Relaxed structures from a DFT study of SiH2(NMe2)2 adsorbed on bare W(110)

They can include metastable forms and reference structures, such as a clean host or a free molecule. Learned potentials proposed many of the starting structures, and made any amorphous part.

A slab (C4H14N2SiW64), relaxed in r2SCAN+rVV10 with the first 32 atoms held:
85
Lattice="10.9511 0 0 -3.6504 10.3248 0 0 0 28" pbc="T T F"
W 0.913 1.291 5
W 3.65 1.291 5
W 6.388 1.291 5
W 9.126 1.291 5
W 0 3.872 5
W 2.738 3.872 5
W 5.476 3.872 5
W 8.213 3.872 5
W -0.913 6.453 5
W 1.825 6.453 5
W 4.563 6.453 5
W 7.301 6.453 5
W -1.825 9.034 5
W 0.913 9.034 5
W 3.65 9.034 5
W 6.388 9.034 5
W 0 0 7.235
W 2.738 0 7.235
W 5.476 0 7.235
W 8.213 0 7.235
W -0.913 2.581 7.235
W 1.825 2.581 7.235
W 4.563 2.581 7.235
W 7.301 2.581 7.235
W -1.825 5.162 7.235
W 0.913 5.162 7.235
W 3.65 5.162 7.235
W 6.388 5.162 7.235
W -2.738 7.744 7.235
W 0 7.744 7.235
W 2.738 7.744 7.235
W 5.476 7.744 7.235
W 0.927 1.305 9.454
W 3.656 1.288 9.476
W 6.403 1.28 9.485
W 9.13 1.286 9.488
W -0.005 3.878 9.482
W 2.739 3.871 9.486
W 5.48 3.867 9.476
W 8.212 3.874 9.47
W 4.554 6.434 9.454
W -0.919 6.457 9.479
W 1.818 6.456 9.481
W 7.297 6.458 9.483
W -1.831 9.036 9.484
W 0.91 9.035 9.47
W 3.656 9.031 9.488
W 6.377 9.042 9.466
W -0.919 2.606 11.623
W 1.829 2.583 11.628
W 4.565 2.579 11.644
W 7.301 2.596 11.642
W 6.401 5.146 11.639
W 0.91 5.164 11.648
W 3.65 5.158 11.628
W 2.713 7.741 11.623
W -0.892 10.319 11.639
W 1.812 10.32 11.642
W 0.022 0.011 11.665
W 9.122 5.17 11.65
W -2.713 7.726 11.667
W -0.009 7.745 11.65
W 5.473 7.719 11.664
W 8.158 0.039 11.775
H -0.057 0.165 13.472
H 5.305 7.741 13.473
Si 6.277 9.114 13.625
N 4.81 10.148 14.057
H 9.575 1.611 14.34
H 3.503 8.496 14.341
C 8.747 1.069 14.798
H 7.865 1.716 14.787
C 3.733 9.458 14.797
H 2.826 10.071 14.783
N 7.154 8.494 14.973
H 6.079 6.688 15.082
H -2.454 10.113 15.077
H 7.775 6.573 15.565
C 6.883 7.212 15.598
H -1.781 8.555 15.57
C -2.681 9.182 15.598
H 9.006 0.833 15.838
H 4.038 9.297 15.839
H -2.9 9.414 16.648
H 6.597 7.34 16.65

A slab (C4H14N2SiW64), relaxed in r2SCAN+rVV10 with the first 32 atoms held:
85
Lattice="10.9511 0 0 -3.6504 10.3248 0 0 0 28" pbc="T T F"
W 0.913 1.291 5
W 3.65 1.291 5
W 6.388 1.291 5
W 9.126 1.291 5
W 0 3.872 5
W 2.738 3.872 5
W 5.476 3.872 5
W 8.213 3.872 5
W -0.913 6.453 5
W 1.825 6.453 5
W 4.563 6.453 5
W 7.301 6.453 5
W -1.825 9.034 5
W 0.913 9.034 5
W 3.65 9.034 5
W 6.388 9.034 5
W 0 0 7.235
W 2.738 0 7.235
W 5.476 0 7.235
W 8.213 0 7.235
W -0.913 2.581 7.235
W 1.825 2.581 7.235
W 4.563 2.581 7.235
W 7.301 2.581 7.235
W -1.825 5.162 7.235
W 0.913 5.162 7.235
W 3.65 5.162 7.235
W 6.388 5.162 7.235
W -2.738 7.744 7.235
W 0 7.744 7.235
W 2.738 7.744 7.235
W 5.476 7.744 7.235
W 0.91 1.291 9.47
W 3.656 1.287 9.488
W 6.377 1.298 9.466
W 9.12 1.292 9.484
W 0.006 3.87 9.476
W 2.752 3.861 9.485
W 5.48 3.868 9.488
W 8.228 3.886 9.455
W 1.829 6.448 9.476
W -0.911 6.452 9.486
W 4.561 6.455 9.47
W 7.296 6.459 9.482
W -1.832 9.037 9.482
W 0.904 9.016 9.455
W 3.647 9.039 9.484
W 6.382 9.039 9.48
W -0.893 2.575 11.639
W 1.811 2.576 11.642
W -1.821 5.164 11.628
W 0.915 5.161 11.644
W 3.651 5.177 11.642
W 6.382 5.187 11.622
W -0.001 7.739 11.628
W 2.75 7.727 11.639
W 8.211 7.745 11.648
W -0.937 10.323 11.622
W 10.942 0.001 11.65
W 7.323 2.592 11.666
W 5.472 7.751 11.65
W 1.823 10.301 11.666
W 4.587 10.307 11.667
W 4.507 2.621 11.774
H 5.299 0.001 13.474
H 7.241 2.748 13.473
Si 6.273 1.372 13.628
N 4.804 2.41 14.053
H 3.495 0.76 14.338
H 5.923 4.195 14.338
C 3.727 1.722 14.794
H 2.822 2.336 14.783
C 5.094 3.655 14.795
H 4.213 4.304 14.784
N 7.134 0.764 14.992
H 8.479 2.381 15.096
H 2.403 9.285 15.102
H 9.149 0.823 15.594
C 8.25 1.451 15.618
H 4.095 9.168 15.597
C 3.205 9.81 15.621
H 4.036 1.558 15.835
H 5.351 3.419 15.835
H 8.028 1.686 16.667
H 2.912 9.944 16.67

A slab (C4H14N2SiW64), relaxed in r2SCAN+rVV10 with the first 32 atoms held:
85
Lattice="10.9511 0 0 -3.6504 10.3248 0 0 0 28" pbc="T T F"
W 0.913 1.291 5
W 3.65 1.291 5
W 6.388 1.291 5
W 9.126 1.291 5
W 0 3.872 5
W 2.738 3.872 5
W 5.476 3.872 5
W 8.213 3.872 5
W -0.913 6.453 5
W 1.825 6.453 5
W 4.563 6.453 5
W 7.301 6.453 5
W -1.825 9.034 5
W 0.913 9.034 5
W 3.65 9.034 5
W 6.388 9.034 5
W 0 0 7.235
W 2.738 0 7.235
W 5.476 0 7.235
W 8.213 0 7.235
W -0.913 2.581 7.235
W 1.825 2.581 7.235
W 4.563 2.581 7.235
W 7.301 2.581 7.235
W -1.825 5.162 7.235
W 0.913 5.162 7.235
W 3.65 5.162 7.235
W 6.388 5.162 7.235
W -2.738 7.744 7.235
W 0 7.744 7.235
W 2.738 7.744 7.235
W 5.476 7.744 7.235
W 0.914 1.284 9.476
W 3.649 1.295 9.475
W 6.385 1.294 9.473
W 9.122 1.29 9.481
W -0.005 3.862 9.47
W 2.717 3.872 9.476
W 5.466 3.879 9.483
W 8.208 3.877 9.477
W -0.903 6.446 9.483
W 7.306 6.447 9.477
W 1.845 6.453 9.475
W 4.568 6.463 9.47
W -1.822 9.031 9.473
W 0.914 9.03 9.475
W 3.649 9.041 9.476
W 6.392 9.035 9.481
W 5.47 0.024 11.632
W 8.219 0.011 11.633
W 4.582 2.57 11.632
W 7.297 2.588 11.645
W 10.022 2.576 11.617
W -2.734 7.736 11.645
W 5.492 7.749 11.617
W -0.019 7.754 11.632
W -0.907 10.3 11.632
W 7.295 10.314 11.633
W 1.822 2.541 11.669
W 0.891 5.164 11.714
W 3.672 5.161 11.714
W 6.403 5.164 11.654
W 9.111 5.161 11.653
W 2.741 7.784 11.669
H 4.008 5.096 13.507
H 0.556 5.229 13.508
H 2.273 2.077 13.683
H 2.292 8.247 13.683
Si 2.282 5.162 13.86
H 0.624 2.737 14.158
H 3.94 7.587 14.159
C 1.648 2.598 14.51
C 2.916 7.726 14.511
N 2.234 3.809 14.964
N 2.329 6.515 14.964
H 1.642 1.821 15.28
H 4.194 3.063 15.329
H 0.37 7.261 15.33
H 2.921 8.504 15.281
C 3.384 3.609 15.837
C 1.18 6.714 15.838
H 3.772 4.576 16.157
H 0.792 5.748 16.159
H 3.09 3.039 16.723
H 1.475 7.285 16.723

A slab (C4H14N2SiW64), relaxed in rev-vdW-DF2 with the first 32 atoms held:
85
Lattice="10.9873 0 0 -3.6624 10.3589 0 0 0 28.0924" pbc="T T F"
W 0.916 1.295 5.016
W 3.662 1.295 5.016
W 6.409 1.295 5.016
W 9.156 1.295 5.016
W 0 3.885 5.016
W 2.747 3.885 5.016
W 5.494 3.885 5.016
W 8.24 3.885 5.016
W -0.916 6.474 5.016
W 1.831 6.474 5.016
W 4.578 6.474 5.016
W 7.325 6.474 5.016
W -1.831 9.064 5.016
W 0.916 9.064 5.016
W 3.662 9.064 5.016
W 6.409 9.064 5.016
W 0 0 7.259
W 2.747 0 7.259
W 5.494 0 7.259
W 8.24 0 7.259
W -0.916 2.59 7.259
W 1.831 2.59 7.259
W 4.578 2.59 7.259
W 7.325 2.59 7.259
W -1.831 5.179 7.259
W 0.916 5.179 7.259
W 3.662 5.179 7.259
W 6.409 5.179 7.259
W -2.747 7.77 7.259
W 0 7.77 7.259
W 2.747 7.77 7.259
W 5.494 7.77 7.259
W 0.921 1.287 9.506
W 3.662 1.295 9.498
W 6.403 1.302 9.506
W 9.156 1.295 9.515
W -0.018 3.86 9.47
W 2.747 3.892 9.517
W 5.476 3.897 9.518
W 8.231 3.887 9.506
W -0.909 6.477 9.517
W 1.831 6.474 9.485
W 4.571 6.472 9.517
W 7.325 6.474 9.498
W -1.813 9.051 9.519
W 0.916 9.057 9.518
W 3.68 9.089 9.47
W 6.418 9.061 9.506
W 0.887 5.14 11.641
W 2.775 7.809 11.641
W 2.756 0.001 11.687
W 5.488 0.033 11.661
W 8.247 0.01 11.66
W 1.836 2.556 11.661
W 4.569 2.588 11.686
W 7.322 2.592 11.682
W 10.064 2.58 11.66
W 6.407 5.188 11.687
W 9.122 5.174 11.661
W -2.745 7.76 11.687
W 5.527 7.775 11.661
W -3.66 10.357 11.682
W 3.707 5.148 11.808
W -0.045 7.802 11.81
H 0.848 5.096 13.477
Si 1.83 6.475 13.53
H 2.809 7.855 13.477
N 3.189 5.509 14.26
N 0.471 7.439 14.264
H 2.072 3.71 14.483
H -0.859 5.792 14.496
H 4.517 7.158 14.494
H 1.59 9.238 14.492
H 3.779 3.609 14.98
C 2.886 4.253 14.978
H 5.175 5.578 14.988
C 4.271 6.207 14.984
C -0.612 6.742 14.987
H -1.515 7.373 14.992
C 0.776 8.692 14.986
H -0.116 9.338 14.992
H 2.599 4.467 16.025
H 3.97 6.404 16.031
H -0.312 6.543 16.033
H 1.065 8.474 16.032

A slab (C4H14N2SiW64), relaxed in vdW-DF2 with the first 32 atoms held:
85
Lattice="11.2424 0 0 -3.7475 10.5994 0 0 0 28.7448" pbc="T T F"
W 0.937 1.325 5.133
W 3.747 1.325 5.133
W 6.558 1.325 5.133
W 9.369 1.325 5.133
W 0 3.975 5.133
W 2.811 3.975 5.133
W 5.622 3.975 5.133
W 8.431 3.975 5.133
W -0.937 6.625 5.133
W 1.873 6.625 5.133
W 4.684 6.625 5.133
W 7.495 6.625 5.133
W -1.874 9.274 5.133
W 0.937 9.274 5.133
W 3.747 9.274 5.133
W 6.558 9.274 5.133
W 0 0 7.428
W 2.811 0 7.428
W 5.622 0 7.428
W 8.431 0 7.428
W -0.937 2.65 7.428
W 1.873 2.65 7.428
W 4.684 2.65 7.428
W 7.495 2.65 7.428
W -1.874 5.299 7.428
W 0.937 5.299 7.428
W 3.747 5.299 7.428
W 6.558 5.299 7.428
W -2.811 7.95 7.428
W 0 7.95 7.428
W 2.811 7.95 7.428
W 5.622 7.95 7.428
W 0.94 1.321 9.726
W 3.746 1.327 9.72
W 6.554 1.329 9.732
W 9.37 1.324 9.738
W -0.006 3.958 9.708
W 2.804 3.981 9.733
W 5.617 3.978 9.729
W 8.426 3.977 9.732
W -0.927 6.622 9.745
W 1.861 6.633 9.729
W 4.676 6.629 9.733
W 7.492 6.626 9.72
W -1.857 9.262 9.736
W 0.943 9.266 9.745
W 3.761 9.286 9.708
W 6.563 9.273 9.726
W 2.812 0.018 11.947
W 5.623 0.027 11.925
W 8.437 0.005 11.938
W 1.882 2.637 11.944
W 10.303 2.643 11.938
W 9.344 5.289 11.925
W 5.636 7.946 11.944
W 8.416 7.943 11.947
W 4.68 2.657 11.956
W 7.493 2.651 11.956
W 0.941 5.276 11.995
W 3.784 5.274 11.956
W 6.55 5.301 11.956
W 2.834 7.953 11.995
W -3.745 10.598 11.95
W -0.077 8.004 12.085
H 0.811 5.333 13.849
H 2.737 8.058 13.849
Si 1.76 6.705 14.033
N 0.278 7.753 14.476
H -1.058 6.099 14.768
H 1.392 9.564 14.769
C -0.808 7.047 15.239
C 0.581 9.012 15.239
H -1.705 7.671 15.26
H -0.306 9.65 15.26
N 2.622 6.096 15.425
H 1.521 4.285 15.563
H 3.964 7.736 15.561
H 3.226 4.144 16.015
H 4.663 6.175 16.014
C 2.343 4.796 16.062
C 3.756 6.791 16.061
H -0.48 6.86 16.269
H 0.867 8.765 16.269
H 2.078 4.931 17.119
H 3.541 6.998 17.118
